Relaxed structures: SiH on ZrSeS

In the stack, the two sheets are strained by up to about 3% to share a cell.

The stack (H14S7Se7Si14Zr7), relaxed in r2SCAN+rVV10:
49
Lattice="10.0447 0 0 -5.0224 8.699 0 0 0 23.363" pbc="T T F"
Se 2.153 0.415 7.027
Se 8.609 1.657 7.027
Se 5.023 2.9 7.028
Se 1.435 4.143 7.028
Se -2.152 5.384 7.027
Se 4.305 6.627 7.027
Se 0.717 7.871 7.027
Zr 0 0 8.62
Zr 6.458 1.244 8.622
Zr 2.871 2.484 8.621
Zr -0.717 3.728 8.621
Zr 5.738 4.97 8.621
Zr 2.151 6.215 8.621
Zr -1.435 7.455 8.62
S 4.303 0.831 9.981
S 0.714 2.072 9.976
S 7.176 3.312 9.982
S 3.59 4.556 9.98
S 0.001 5.801 9.982
S -3.585 7.043 9.968
S 2.868 8.282 9.976
H 8.203 0.588 12.645
H 1.748 1.826 12.646
H 5.331 3.069 12.64
H -1.125 4.312 12.642
H 2.461 5.556 12.643
H -0.407 8.039 12.642
H 6.048 6.796 12.65
Si 8.204 0.586 14.135
Si 1.746 1.827 14.135
Si 5.332 3.07 14.131
Si -1.125 4.312 14.133
Si 2.462 5.556 14.134
Si 6.049 6.797 14.14
Si -0.408 8.04 14.133
Si 0.311 0.171 14.883
Si 3.898 1.413 14.883
Si 7.485 2.656 14.883
Si 1.028 3.898 14.883
Si 4.614 5.14 14.883
Si -1.842 6.383 14.883
Si 1.745 7.628 14.883
H 0.31 0.17 16.373
H 3.898 1.412 16.374
H 7.484 2.656 16.374
H 1.027 3.898 16.373
H 4.614 5.14 16.373
H -1.842 6.383 16.373
H 1.745 7.627 16.373
